Relaxed point defects in Cu2GaAlTe4 (I-4)

Each is one defect in a periodic cell, named by the atoms that it adds and removes. Nearby atoms may have rearranged, and its site needn't be the most stable one. Unless it was free, the lattice is the bulk crystal's, which may come from another functional.

One Te vacancy (Al6Cu12Ga6Te23, charge +2), relaxed in r2SCAN+rVV10:
47
Lattice="9.0138 3.0046 5.9779 3.0046 9.0138 -5.9779 -3.0046 9.0138 5.9779" pbc="T T T"
Cu 2.662 12.332 -2.71
Te 1.408 4.615 -1.519
Te 4.428 7.377 -1.451
Te 1.492 10.521 -1.501
Te 7.551 10.565 -1.456
Te 4.539 13.437 -1.497
Ga 3.017 9.046 0.045
Cu 6.022 12.004 0.012
Ga 2.975 14.981 -0.006
Te 4.589 16.544 1.392
Te 1.438 7.533 1.493
Te 7.446 7.494 1.495
Te 4.613 10.502 1.499
Te 1.44 13.482 1.481
Te 7.421 13.533 1.505
Te 4.589 4.487 1.574
Te 10.596 10.514 1.559
Al 2.971 6.04 2.99
Cu 0.001 9.04 2.956
Cu 6.017 8.985 2.985
Al 3.049 12.016 2.953
Al 8.973 12.022 2.982
Cu 0.002 14.95 2.962
Cu 5.968 15.074 2.978
Al 3.398 17.557 3.41
Te 7.47 4.508 4.479
Te -1.465 7.588 4.465
Te 4.493 7.577 4.465
Te 1.516 10.452 4.453
Te 7.493 10.454 4.461
Te 4.5 13.586 4.466
Te 7.529 16.466 4.467
Ga 0.289 12.385 5.64
Cu 8.669 20.715 5.649
Cu 3.066 9.076 5.944
Cu 9.022 15.008 5.942
Ga 5.956 6.03 6.003
Cu 9 9.091 5.981
Ga 6.014 12.028 5.956
Cu 3.003 14.993 5.989
Ga 6.071 17.996 6.036
Te 7.559 7.556 7.415
Te 7.586 13.518 7.444
Te 4.466 10.536 7.464
Al 6.01 14.98 8.918
Al 6.017 9.035 8.958
Cu 3.054 11.976 8.988

One Te vacancy (Al6Cu12Ga6Te23), relaxed in r2SCAN+rVV10:
47
Lattice="9.0138 3.0046 5.9779 3.0046 9.0138 -5.9779 -3.0046 9.0138 5.9779" pbc="T T T"
Al 5.941 9.403 -3.392
Cu 3.02 5.94 -2.871
Cu 2.691 12.337 -2.712
Te 4.563 7.635 -1.696
Te 7.493 10.629 -1.566
Te 1.484 10.54 -1.493
Te 4.556 13.468 -1.49
Te 1.655 4.344 -1.301
Cu 0.114 5.978 -0.094
Cu 5.969 6.092 -0.113
Ga 3.07 9.004 -0.027
Cu 0.002 12.019 -0.001
Cu 6.026 11.999 0.014
Ga 3.021 15.017 0.035
Ga 2.915 2.469 0.543
Te 4.557 4.491 1.41
Te 1.491 7.502 1.458
Te 7.448 7.48 1.492
Te 4.564 10.532 1.518
Te 1.44 13.505 1.517
Te 7.44 13.533 1.499
Te 4.549 16.574 1.505
Te 10.562 10.422 1.553
Al 3.061 5.998 2.949
Cu 6.02 3.078 2.963
Al 9.094 6.059 3.032
Cu 0.082 9.026 2.958
Cu 6.034 9.017 2.964
Al 2.975 11.999 3.044
Al 9 12.01 2.967
Cu 6.002 15.054 2.992
Te 7.538 4.488 4.485
Te -1.444 7.58 4.463
Te 4.536 7.565 4.459
Te 1.495 10.435 4.546
Te 7.541 10.439 4.477
Te 4.51 13.586 4.469
Te 7.535 16.48 4.464
Cu 8.715 20.703 5.721
Ga 5.952 18.013 5.918
Ga 6.001 6.005 5.981
Cu 3.039 8.986 5.96
Ga 6.028 12.021 5.978
Te 7.581 7.57 7.406
Te 4.445 10.53 7.469
Te 7.59 13.519 7.485
Al 6.022 9.041 8.952

One Te vacancy (Al6Cu12Ga6Te23, charge -2), relaxed in r2SCAN+rVV10:
47
Lattice="9.0138 3.0046 5.9779 3.0046 9.0138 -5.9779 -3.0046 9.0138 5.9779" pbc="T T T"
Cu 2.952 6.106 -3.109
Al 5.505 9.319 -2.952
Cu 3.719 11.127 -2.742
Te 1.481 4.63 -1.633
Te 7.495 10.562 -1.571
Te 4.492 13.377 -1.557
Te 4.472 7.368 -1.462
Te 1.502 10.494 -1.515
Ga 2.623 2.72 -0.072
Ga 2.997 15.054 -0.067
Ga 2.95 8.889 0.021
Ga 8.986 9.054 -0.012
Cu 6.052 12.01 -0.03
Cu 1.352 1.198 1.133
Te 4.443 4.335 1.405
Te 7.394 7.482 1.44
Te 4.556 10.486 1.431
Te 10.581 10.654 1.365
Te 1.432 13.538 1.441
Te 1.382 7.423 1.527
Te 7.395 13.566 1.507
Te 4.325 16.704 1.53
Al 3.03 5.896 2.934
Al 3.001 12.01 2.916
Al 8.974 11.976 2.943
Cu 5.898 15.168 2.908
Cu 6.044 3.068 2.981
Al 8.964 6.039 2.973
Cu -0.041 8.988 2.985
Cu 5.95 8.969 2.97
Te 1.521 10.49 4.391
Te 4.488 13.597 4.413
Te 7.497 16.51 4.431
Te 7.596 4.439 4.536
Te 4.441 7.519 4.479
Te 7.481 10.416 4.465
Te -1.578 7.647 4.55
Ga 5.986 12.029 5.934
Cu 9.009 15.031 5.908
Ga 6.027 5.998 5.957
Cu 8.965 8.918 5.968
Cu 2.928 9.001 5.97
Cu 2.943 14.904 6.001
Te 4.445 10.505 7.441
Te 7.55 13.532 7.439
Te 7.62 7.39 7.537
Al 6.081 9.038 8.934

One Te vacancy (Al6Cu12Ga6Te23, charge -1, atomic moments summing to 0.7 μB), relaxed in r2SCAN+rVV10:
47
Lattice="9.0138 3.0046 5.9779 3.0046 9.0138 -5.9779 -3.0046 9.0138 5.9779" pbc="T T T"
Al 5.369 9.423 -3.192
Cu 2.967 6.096 -3.094
Cu 3.483 11.416 -3.132
Te 1.538 4.601 -1.565
Te 1.546 10.51 -1.554
Te 7.406 10.574 -1.62
Te 4.505 13.351 -1.566
Te 4.477 7.464 -1.532
Ga 8.945 9.042 -0.082
Ga 3.019 15.022 -0.053
Ga 2.966 8.919 0.023
Cu 6.031 11.992 0.001
Ga 2.658 2.736 0.073
Cu 0.947 1.125 0.806
Te 10.563 10.614 1.371
Te 1.426 13.519 1.447
Te 4.509 4.362 1.463
Te 1.42 7.433 1.539
Te 7.408 7.477 1.466
Te 4.535 10.489 1.491
Te 7.393 13.551 1.514
Te 4.313 16.692 1.542
Cu 5.89 15.143 2.925
Al 3.055 5.921 2.982
Al 9.022 6.035 2.983
Cu -0.014 8.977 3.004
Cu 5.979 8.977 2.99
Al 2.956 12.003 2.973
Al 8.981 11.977 2.959
Te 4.479 13.584 4.434
Te 7.504 16.477 4.432
Te 4.493 7.527 4.52
Te 7.507 10.411 4.492
Te 1.487 10.455 4.48
Te 7.726 4.423 4.645
Te -1.544 7.631 4.57
Cu 9.033 15.001 5.898
Ga 6.053 5.972 5.996
Cu 9.008 8.922 5.985
Cu 2.947 8.98 6.008
Ga 5.994 12.019 5.951
Cu 2.936 14.963 5.965
Te 7.584 13.513 7.443
Te 4.487 10.474 7.476
Te 7.7 7.35 7.557
Al 6.114 9.002 8.979
Cu 3.095 12.04 9.029

One Te vacancy (Al6Cu12Ga6Te23, charge +1, atomic moments summing to 0.6 μB), relaxed in r2SCAN+rVV10:
47
Lattice="9.0138 3.0046 5.9779 3.0046 9.0138 -5.9779 -3.0046 9.0138 5.9779" pbc="T T T"
Cu 2.707 12.328 -2.745
Te 1.523 4.54 -1.486
Te 4.446 7.4 -1.469
Te 1.507 10.544 -1.502
Te 7.553 10.605 -1.49
Te 4.578 13.445 -1.527
Cu 0.044 6.04 -0.076
Cu 6.021 12.002 0.017
Ga 2.999 14.967 -0.035
Ga 3.016 9.046 0.053
Ga 2.746 2.788 0.207
Te 4.602 16.546 1.387
Te 4.529 4.454 1.457
Te 1.449 7.507 1.48
Te 7.441 7.506 1.482
Te 4.575 10.54 1.521
Te 10.603 10.521 1.544
Te 1.453 13.498 1.477
Te 7.442 13.537 1.492
Al 3.06 6.019 2.939
Cu 6.026 9.023 2.966
Cu 0.07 9.053 2.959
Al 2.987 12.019 3.026
Al 8.988 12.031 2.985
Cu 0.009 14.96 2.96
Cu 5.995 15.08 2.968
Al 3.347 17.646 3.331
Te -1.441 7.595 4.447
Te 7.497 4.511 4.458
Te 4.518 7.591 4.454
Te 1.47 10.494 4.507
Te 7.508 10.467 4.468
Te 4.516 13.602 4.459
Te 7.542 16.483 4.461
Cu 8.729 20.759 5.67
Cu 3.053 9.09 5.897
Ga 5.983 6.03 5.974
Ga 6.03 12.054 5.969
Cu 3.007 14.999 5.976
Cu 9.021 15.016 5.953
Ga 6.052 18.017 6.005
Te 7.575 7.571 7.397
Te 4.455 10.547 7.453
Te 7.592 13.535 7.471
Al 6.025 9.055 8.94
Cu 3.021 12.065 8.929
Al 6.042 15.061 8.951

One Te vacancy (Al6Cu12Ga6Te23, charge +2), relaxed in HSE06:
47
Lattice="9.0138 3.0046 5.9779 3.0046 9.0138 -5.9779 -3.0046 9.0138 5.9779" pbc="T T T"
Cu 2.675 12.324 -2.715
Te 1.396 4.594 -1.524
Te 4.429 7.387 -1.452
Te 1.49 10.505 -1.504
Te 4.543 13.467 -1.491
Te 7.547 10.55 -1.449
Ga 3.013 9.05 0.042
Cu 6.019 12.01 0.02
Ga 2.968 14.971 -0.009
Te 4.554 16.542 1.397
Te 1.465 7.533 1.498
Te 7.475 7.497 1.49
Te 4.584 10.503 1.506
Te 1.462 13.476 1.491
Te 7.452 13.533 1.51
Te 4.555 4.486 1.583
Te 10.556 10.506 1.554
Cu -0.009 9.04 2.947
Al 2.969 6.045 3
Cu 6.017 8.983 2.985
Al 3.052 12.023 2.962
Al 8.974 12.021 2.987
Cu -0.008 14.948 2.954
Cu 5.974 15.073 2.969
Al 3.403 17.552 3.43
Te 1.522 10.463 4.439
Te 7.473 4.522 4.476
Te -1.464 7.56 4.458
Te 4.483 7.564 4.469
Te 7.494 10.475 4.458
Te 4.505 13.575 4.463
Te 7.531 16.482 4.458
Ga 0.322 12.413 5.601
Cu 8.685 20.728 5.664
Cu 9.023 15.014 5.94
Ga 5.955 6.028 5.998
Cu 3.061 9.08 5.958
Cu 8.996 9.092 5.989
Ga 6.016 12.031 5.954
Cu 3.005 14.987 5.996
Ga 6.072 17.988 6.019
Te 7.528 7.554 7.42
Te 7.563 13.527 7.439
Te 4.499 10.532 7.471
Al 6.003 14.975 8.913
Al 6.016 9.03 8.965
Cu 3.056 11.971 8.985

One Te vacancy (Al6Cu12Ga6Te23), relaxed in HSE06:
47
Lattice="9.0138 3.0046 5.9779 3.0046 9.0138 -5.9779 -3.0046 9.0138 5.9779" pbc="T T T"
Al 5.969 9.411 -3.384
Cu 3.021 5.937 -2.851
Cu 2.69 12.328 -2.716
Te 4.58 7.681 -1.724
Te 7.493 10.62 -1.567
Te 1.473 10.517 -1.495
Te 4.559 13.495 -1.497
Te 1.664 4.298 -1.276
Cu 0.116 5.969 -0.087
Cu 5.955 6.093 -0.121
Ga 3.07 9.001 -0.04
Cu 0.002 12.023 0.007
Cu 6.019 12.003 0.017
Ga 3.017 15.014 0.028
Ga 2.945 2.455 0.545
Te 4.513 4.489 1.408
Te 1.518 7.503 1.459
Te 7.474 7.473 1.485
Te 4.533 10.524 1.518
Te 1.465 13.513 1.526
Te 7.469 13.536 1.499
Te 4.512 16.575 1.498
Te 10.536 10.417 1.56
Al 3.063 6 2.95
Cu 6.018 3.088 2.951
Al 9.096 6.064 3.042
Cu 0.08 9.031 2.953
Cu 6.038 9.016 2.962
Al 2.971 11.998 3.048
Al 8.997 12.005 2.969
Cu 5.994 15.055 2.986
Te 7.545 4.501 4.481
Te 4.529 7.549 4.457
Te -1.443 7.555 4.453
Te 1.499 10.446 4.544
Te 7.545 10.457 4.482
Te 4.504 13.565 4.468
Te 7.532 16.496 4.463
Cu 8.732 20.714 5.739
Ga 5.952 18.018 5.917
Ga 6.004 6.004 5.969
Cu 3.037 8.986 5.967
Ga 6.028 12.024 5.971
Te 7.543 7.572 7.41
Te 4.473 10.534 7.472
Te 7.556 13.524 7.486
Al 6.015 9.042 8.957

One Te vacancy (Al6Cu12Ga6Te23, charge -1, atomic moments summing to 0.6 μB), relaxed in HSE06:
47
Lattice="9.0138 3.0046 5.9779 3.0046 9.0138 -5.9779 -3.0046 9.0138 5.9779" pbc="T T T"
Al 5.439 9.378 -3.171
Cu 2.945 6.106 -3.113
Cu 3.519 11.411 -3.096
Te 1.523 4.581 -1.571
Te 1.545 10.499 -1.562
Te 7.398 10.553 -1.622
Te 4.503 13.399 -1.556
Te 4.467 7.483 -1.54
Ga 8.937 9.045 -0.079
Ga 2.956 8.928 0.016
Cu 6.028 12.001 0.004
Ga 3.001 15.03 -0.05
Ga 2.697 2.785 0.059
Cu 0.993 1.11 0.798
Te 10.534 10.63 1.341
Te 4.483 4.357 1.462
Te 1.446 7.436 1.542
Te 7.428 7.482 1.464
Te 4.502 10.489 1.485
Te 1.445 13.52 1.46
Te 7.432 13.547 1.521
Te 4.28 16.699 1.533
Cu 5.888 15.151 2.909
Al 3.052 5.921 2.979
Al 9.007 6.027 2.988
Cu -0.032 8.968 3.01
Cu 5.968 8.98 2.99
Al 2.954 11.999 2.975
Al 8.992 11.977 2.955
Te 4.483 13.555 4.429
Te 7.493 16.503 4.431
Te 4.504 7.482 4.516
Te 7.511 10.442 4.483
Te 1.477 10.47 4.481
Te -1.578 7.602 4.572
Te 7.745 4.421 4.663
Cu 9.023 15.008 5.908
Ga 6.07 5.961 6.005
Cu 9 8.929 5.986
Cu 2.955 8.972 6
Ga 5.997 12.014 5.955
Cu 2.939 14.963 5.956
Te 4.505 10.47 7.475
Te 7.55 13.517 7.451
Te 7.673 7.353 7.571
Al 6.102 8.994 8.973
Cu 3.099 12.04 9.036

One Te vacancy (Al6Cu12Ga6Te23, charge -2), loosely relaxed in HSE06:
47
Lattice="9.0138 3.0046 5.9779 3.0046 9.0138 -5.9779 -3.0046 9.0138 5.9779" pbc="T T T"
Cu 2.95 6.129 -3.131
Al 5.517 9.293 -2.93
Cu 3.735 11.125 -2.732
Te 1.474 4.629 -1.66
Te 7.483 10.548 -1.572
Te 4.49 13.406 -1.551
Te 1.496 10.49 -1.528
Te 4.476 7.369 -1.444
Ga 2.617 2.739 -0.095
Ga 2.989 15.062 -0.079
Ga 2.937 8.89 0.012
Ga 8.991 9.061 -0.03
Cu 6.05 12.015 -0.018
Cu 1.384 1.187 1.128
Te 10.563 10.678 1.325
Te 4.413 4.324 1.406
Te 7.429 7.501 1.434
Te 4.523 10.476 1.427
Te 1.466 13.545 1.447
Te 1.413 7.423 1.541
Te 7.439 13.569 1.512
Te 4.28 16.705 1.528
Al 3.036 5.888 2.94
Al 3 12.002 2.919
Al 8.984 11.971 2.939
Cu 5.896 15.175 2.895
Cu 6.045 3.074 2.985
Al 8.946 6.037 2.989
Cu -0.051 8.987 2.989
Cu 5.946 8.971 2.972
Te 1.517 10.508 4.388
Te 4.492 13.575 4.405
Te 7.505 16.522 4.427
Te 4.429 7.504 4.48
Te -1.606 7.629 4.549
Te 7.488 10.441 4.463
Te 7.624 4.418 4.566
Ga 6.033 5.995 5.938
Ga 5.981 12.02 5.932
Cu 9.008 15.031 5.925
Cu 8.971 8.918 5.975
Cu 2.918 9.006 5.977
Cu 2.956 14.893 6.018
Te 7.508 13.533 7.447
Te 7.587 7.382 7.541
Te 4.468 10.501 7.454
Al 6.081 9.031 8.938

One Te vacancy (Al6Cu12Ga6Te23, charge +1, atomic moments summing to 0.5 μB), relaxed in HSE06:
47
Lattice="9.0138 3.0046 5.9779 3.0046 9.0138 -5.9779 -3.0046 9.0138 5.9779" pbc="T T T"
Cu 2.712 12.32 -2.749
Te 1.499 4.533 -1.498
Te 4.435 7.419 -1.467
Te 1.499 10.523 -1.509
Te 7.555 10.58 -1.484
Te 4.57 13.484 -1.514
Cu 0.034 6.043 -0.061
Cu 6.017 12.008 0.019
Ga 2.987 14.971 -0.023
Ga 2.824 2.865 0.12
Ga 3.009 9.053 0.056
Te 4.573 16.551 1.39
Te 4.505 4.467 1.472
Te 1.478 7.504 1.486
Te 7.462 7.505 1.477
Te 4.555 10.538 1.526
Te 10.564 10.511 1.543
Te 1.474 13.489 1.487
Te 7.471 13.541 1.492
Al 3.051 6.022 2.954
Cu 6.027 9.018 2.97
Cu 0.063 9.051 2.951
Al 2.991 12.019 3.03
Al 8.987 12.03 2.983
Cu 0.002 14.957 2.955
Cu 5.995 15.076 2.96
Al 3.359 17.627 3.359
Te -1.441 7.566 4.441
Te 7.511 4.522 4.457
Te 4.508 7.569 4.459
Te 1.485 10.493 4.495
Te 7.513 10.49 4.464
Te 4.515 13.582 4.455
Te 7.542 16.498 4.451
Cu 8.745 20.763 5.69
Cu 3.06 9.092 5.915
Ga 5.987 6.028 5.967
Ga 6.025 12.049 5.961
Cu 3.003 14.995 5.973
Cu 9.016 15.016 5.954
Ga 6.053 18 6.001
Te 7.54 7.569 7.404
Te 4.488 10.551 7.466
Te 7.56 13.531 7.466
Al 6.022 9.051 8.945
Cu 3.022 12.066 8.927
Al 6.035 15.054 8.943

One Cu vacancy (Al12Cu23Ga12Te48, charge -1), relaxed in r2SCAN+rVV10:
95
Lattice="-9.0138 -9.0138 -5.9779 9.0138 -9.0138 -5.9779 6.0092 -6.0092 11.9557" pbc="T T T"
Cu 0.031 -17.986 -11.908
Te 1.397 -16.45 -10.375
Te -1.425 -16.426 -7.551
Te 1.426 -13.627 -7.554
Cu -2.958 -15.062 -6.017
Cu 2.953 -14.992 -6.019
Ga -5.998 -12.02 -5.98
Ga 0.046 -12.046 -6.009
Ga 6.001 -12.009 -5.96
Cu -3.004 -9.021 -5.977
Cu 3.002 -9.01 -5.969
Te 4.446 -19.538 -4.478
Te 1.553 -16.529 -4.493
Te -1.558 -13.52 -4.495
Te 4.428 -13.54 -4.489
Te -4.447 -10.515 -4.473
Te 1.563 -10.519 -4.477
Te 7.564 -10.504 -4.469
Te -1.565 -7.513 -4.475
Te 4.453 -7.514 -4.48
Cu 2.999 -18.019 -2.999
Al -0.005 -15.026 -3.004
Al 5.992 -15.03 -2.985
Cu -2.996 -12.023 -2.997
Cu 3 -12.032 -2.991
Cu 9.007 -12.015 -2.983
Al -6.044 -8.998 -3.027
Al 0.003 -9.018 -2.99
Cu -3.014 -6.012 -2.986
Cu 3.011 -6.014 -2.982
Al 6.026 -8.983 -2.942
Te 1.501 -19.465 -1.501
Te 4.511 -16.605 -1.485
Te -4.505 -13.462 -1.498
Te 1.493 -13.469 -1.497
Te 7.497 -13.462 -1.498
Te -1.5 -10.579 -1.498
Te 4.501 -10.582 -1.502
Te 10.52 -10.576 -1.492
Te -4.528 -7.456 -1.5
Te 1.493 -7.449 -1.492
Te -1.507 -4.564 -1.492
Te 4.522 -4.567 -1.495
Ga 3.025 -20.987 0.034
Cu 5.968 -18.074 0.048
Cu 0.006 -18.028 0.003
Ga 3.001 -15.033 0
Ga 9 -15.026 0.009
Cu -0.004 -12.022 0.003
Cu 6.002 -12.014 0.004
Ga -3.016 -9.012 -0.009
Ga 3.008 -9.015 0.001
Ga 8.971 -8.997 -0.031
Cu -0.008 -6.007 0.008
Te 1.435 -16.522 1.508
Te 7.451 -16.541 1.505
Te -1.447 -13.515 1.506
Te 4.564 -13.522 1.501
Te 10.574 -13.523 1.503
Te 1.44 -10.519 1.503
Te 7.45 -10.522 1.503
Te -1.448 -7.516 1.504
Te 4.579 -7.506 1.486
Te 1.441 -4.506 1.501
Te 4.604 -19.606 1.582
Al 8.993 -18.058 3.034
Al 3.032 -18.047 2.953
Cu -0.007 -15.02 3.001
Cu 6.007 -15.034 2.992
Cu 12.014 -15.019 3.007
Al -3.01 -12.016 3.011
Al 3.002 -12.023 2.996
Al 9.014 -12.015 2.995
Cu -0.01 -9.024 3.002
Cu 6.005 -9.014 2.989
Al 3.01 -6.012 2.983
Te -1.512 -16.452 4.503
Te 4.502 -16.476 4.487
Te 10.506 -16.465 4.486
Te 1.506 -13.582 4.486
Te 7.51 -13.583 4.482
Te 13.517 -13.577 4.497
Te -1.505 -10.461 4.501
Te 4.5 -10.45 4.484
Te 1.504 -7.567 4.479
Te 7.515 -7.575 4.482
Ga -0.023 -12.062 6.017
Ga 6.01 -12.014 5.984
Cu 3 -9.008 5.986
Ga 6.012 -6.011 5.983
Cu 3.002 -3.012 5.977
Te 1.556 -10.51 7.477
Te 7.574 -10.511 7.487
Te 4.444 -7.508 7.485
Al 6.012 -9.006 8.983

Ga in place of one Al atom (Al11Cu24Ga13Te48), relaxed in r2SCAN+rVV10:
96
Lattice="-9.0138 -9.0138 -5.9779 9.0138 -9.0138 -5.9779 6.0092 -6.0092 11.9557" pbc="T T T"
Te 1.432 -16.528 -10.462
Cu -0.002 -15.02 -8.969
Te -1.497 -16.466 -7.475
Te 1.501 -13.582 -7.476
Ga 0.005 -18.024 -5.968
Cu -2.996 -15.02 -5.981
Cu 3.004 -15.03 -5.987
Ga 0.001 -12.023 -5.969
Ga 6.011 -12.017 -5.972
Te 4.434 -19.534 -4.484
Te 1.573 -16.518 -4.483
Te -1.574 -13.523 -4.481
Te 4.439 -13.528 -4.485
Te -4.444 -10.51 -4.476
Te 1.568 -10.515 -4.475
Te 7.577 -10.51 -4.476
Te -1.566 -7.521 -4.485
Te 4.44 -7.518 -4.479
Cu 2.994 -18.024 -2.995
Ga 0.003 -15.02 -2.987
Al 6.006 -15.024 -2.99
Cu -3.003 -12.017 -2.991
Cu 3.009 -12.024 -2.986
Cu 9.008 -12.023 -2.986
Al -6.014 -9.011 -2.989
Al 0.002 -9.014 -2.989
Al 6.01 -9.011 -2.987
Cu -3 -6.012 -2.995
Cu 3.002 -6.013 -2.988
Te 1.504 -19.473 -1.499
Te 4.504 -16.586 -1.499
Te -4.501 -13.464 -1.496
Te 1.508 -13.455 -1.493
Te 7.506 -13.465 -1.492
Te -1.5 -10.578 -1.497
Te 4.507 -10.574 -1.498
Te 10.513 -10.577 -1.499
Te -4.502 -7.455 -1.501
Te 1.501 -7.453 -1.493
Te -1.503 -4.565 -1.499
Te 4.506 -4.569 -1.497
Cu 6.004 -18.033 -0.007
Ga -2.998 -15.026 0.005
Ga 3.004 -15.023 0.003
Ga 9.016 -15.023 0.005
Cu 0.002 -12.026 -0.006
Cu 6.007 -12.015 0
Ga -3.003 -9.017 0.005
Ga 3.008 -9.011 0.006
Cu -0.003 -6.007 -0.002
Ga 3.006 -3.007 0.008
Te 4.567 -19.524 1.502
Te 1.434 -16.527 1.498
Te 7.444 -16.533 1.491
Te -1.442 -13.512 1.502
Te 4.573 -13.517 1.5
Te 10.58 -13.515 1.502
Te 1.44 -10.523 1.494
Te 7.445 -10.516 1.499
Te -1.438 -7.508 1.5
Te 4.576 -7.503 1.499
Te 1.435 -4.511 1.499
Al 3.002 -18.024 2.991
Al 9.011 -18.027 2.988
Cu -0.001 -15.018 2.99
Cu 6.011 -15.027 2.985
Cu 12.013 -15.026 2.99
Al -3.009 -12.014 2.989
Al 3.007 -12.017 2.988
Al 9.01 -12.017 2.989
Cu 0.003 -9.017 2.985
Cu 6.006 -9.011 2.994
Al 3.007 -6.007 2.989
Te -1.498 -16.469 4.481
Te 4.512 -16.468 4.482
Te 10.512 -16.468 4.484
Te 1.505 -13.578 4.48
Te 7.507 -13.579 4.479
Te 13.517 -13.579 4.479
Te -1.501 -10.457 4.48
Te 4.505 -10.455 4.485
Te 1.502 -7.57 4.477
Te 7.512 -7.58 4.482
Cu 3.003 -15.028 5.972
Cu 9.008 -15.022 5.976
Ga 0.001 -12.019 5.982
Ga 6.011 -12.016 5.984
Ga 12.017 -12.019 5.986
Cu 3.001 -9.012 5.977
Cu 9.014 -9.014 5.971
Cu 3.004 -3.009 5.969
Te 1.567 -10.513 7.478
Te 7.578 -10.509 7.48
Te 4.44 -7.514 7.475
Al 6.008 -9.011 8.967
Cu 6.009 -6.012 11.948

Ga in place of one Al atom (Al5Cu12Ga7Te24, charge -2), relaxed in HSE06:
48
Lattice="9.0138 3.0046 5.9779 3.0046 9.0138 -5.9779 -3.0046 9.0138 5.9779" pbc="T T T"
Cu 2.944 6.016 -3.012
Cu 2.989 12.04 -3.032
Te 1.478 10.509 -1.595
Te 4.503 7.463 -1.534
Te 7.45 10.557 -1.458
Te 4.479 13.501 -1.505
Te 1.483 4.664 -1.364
Ga 2.996 9.026 -0.045
Cu 5.974 12.047 0.021
Ga 2.945 15.013 0.053
Te 7.48 7.432 1.446
Te 10.578 10.528 1.392
Te 1.328 13.512 1.412
Te 4.52 16.548 1.447
Te 1.469 1.518 1.473
Te 4.542 4.522 1.506
Te 1.46 7.571 1.523
Te 4.479 10.54 1.468
Te 7.482 13.529 1.496
Cu 5.983 8.985 2.857
Al 8.992 11.915 2.931
Ga 2.9 12.077 2.949
Cu 5.962 2.999 3.025
Al 2.981 6.014 2.977
Al 9.119 6.119 3.031
Cu 5.873 14.972 2.951
Al 3.005 18.037 2.97
Cu 0.072 9.028 3.124
Te 7.543 10.377 4.328
Te 7.549 4.512 4.421
Te -1.522 7.504 4.427
Te 4.516 7.542 4.438
Te 4.447 13.461 4.411
Te 7.412 16.404 4.451
Te 1.587 10.477 4.575
Cu 9.023 15.024 5.807
Cu 3.017 14.956 5.885
Ga 6.019 5.999 5.954
Cu 3.056 8.969 5.977
Cu 8.948 9.101 6.048
Ga 0.023 12.033 5.953
Ga 5.987 17.994 5.963
Ga 6.22 12.117 6.222
Te 7.482 7.542 7.491
Te 4.336 10.425 7.561
Te 7.927 13.879 7.79
Al 5.873 8.998 8.988
Cu 6.046 12.037 11.875

Te in place of one Ga atom (Al6Cu12Ga5Te25, charge -1), loosely relaxed in r2SCAN+rVV10:
48
Lattice="9.0138 3.0046 5.9779 3.0046 9.0138 -5.9779 -3.0046 9.0138 5.9779" pbc="T T T"
Cu 3.029 12.007 -3.01
Te 7.544 10.557 -1.615
Te 1.364 10.739 -1.588
Te 1.558 4.538 -1.533
Te 4.465 7.518 -1.514
Te 4.507 13.418 -1.473
Cu 6.224 12.126 -0.149
Cu 0.03 5.876 -0.03
Cu 5.954 6.076 -0.05
Ga 8.971 9.057 -0.009
Ga 2.977 14.996 -0.002
Cu 11.946 12.05 0.073
Te 2.701 9.617 0.786
Te 4.594 16.508 1.404
Te 1.463 1.468 1.522
Te 4.558 4.54 1.477
Te 7.457 7.494 1.478
Te 10.573 10.474 1.526
Te 1.429 13.471 1.452
Te 7.522 13.565 1.517
Te 1.167 7.304 1.708
Te 5.111 10.833 1.714
Al 3.01 11.882 2.859
Al 2.979 5.975 3.013
Al 9.045 11.992 3.001
Cu 0.102 15.012 2.976
Cu 5.905 14.968 2.967
Al 2.993 17.887 2.988
Cu -0.193 8.969 3.099
Cu 6.183 8.984 3.085
Te 4.535 7.573 4.435
Te 1.453 10.424 4.446
Te 7.39 16.48 4.429
Te 7.517 4.448 4.466
Te 4.386 13.582 4.48
Te -1.653 7.524 4.57
Te 7.616 10.473 4.58
Cu 3.014 9.017 5.897
Ga 5.973 12.064 5.915
Cu 8.879 15.104 5.937
Ga 6.04 6.028 5.965
Ga 0.009 11.982 6.003
Te 4.45 10.516 7.413
Te 7.571 7.505 7.49
Te 7.549 13.51 7.46
Cu 3.035 12.043 8.896
Al 5.952 9.002 8.957
Al 6.021 15.029 8.955

Te in place of one Ga atom (Al6Cu12Ga5Te25, charge -3), relaxed in r2SCAN+rVV10:
48
Lattice="9.0138 3.0046 5.9779 3.0046 9.0138 -5.9779 -3.0046 9.0138 5.9779" pbc="T T T"
Cu 2.845 11.995 -2.945
Te 7.585 10.514 -1.699
Te 1.546 4.537 -1.561
Te 4.475 13.449 -1.557
Te 4.423 7.548 -1.493
Te 1.507 10.451 -1.478
Cu 6.271 12.191 -0.385
Cu 5.921 6.038 -0.098
Ga 2.981 14.933 0.02
Ga 2.944 2.978 0.074
Cu 11.889 12.059 0.093
Te 7.437 7.474 1.429
Te 7.494 13.627 1.375
Te 4.571 16.484 1.436
Te 4.469 4.611 1.495
Te 3.135 9.318 1.489
Te 10.51 10.466 1.538
Te 1.474 13.373 1.482
Te 1.376 1.502 1.57
Te 1.004 7.319 1.647
Te 5.378 11.076 1.66
Al 3.078 11.687 2.822
Cu 0.138 15.002 2.943
Al 2.855 6.128 2.967
Cu 6.252 9.053 2.997
Al 9.014 12.138 2.974
Cu 5.928 14.937 2.984
Al 2.939 17.888 2.969
Cu -0.222 9.001 3.156
Te 4.506 7.691 4.347
Te 7.475 16.402 4.444
Te 7.48 4.507 4.482
Te 1.403 10.461 4.541
Te 7.632 10.505 4.547
Te 4.367 13.521 4.465
Te -1.667 7.518 4.628
Ga 5.968 6.172 5.928
Cu 8.997 8.863 5.867
Cu 2.997 9.016 5.943
Ga 5.992 12.044 5.904
Cu 9.024 14.956 5.888
Ga 5.997 18.025 5.926
Te 4.45 10.539 7.438
Te 7.559 7.545 7.46
Te 7.541 13.513 7.464
Cu 3.022 12.127 8.864
Al 5.999 15.025 8.933
Al 5.962 9.008 8.969
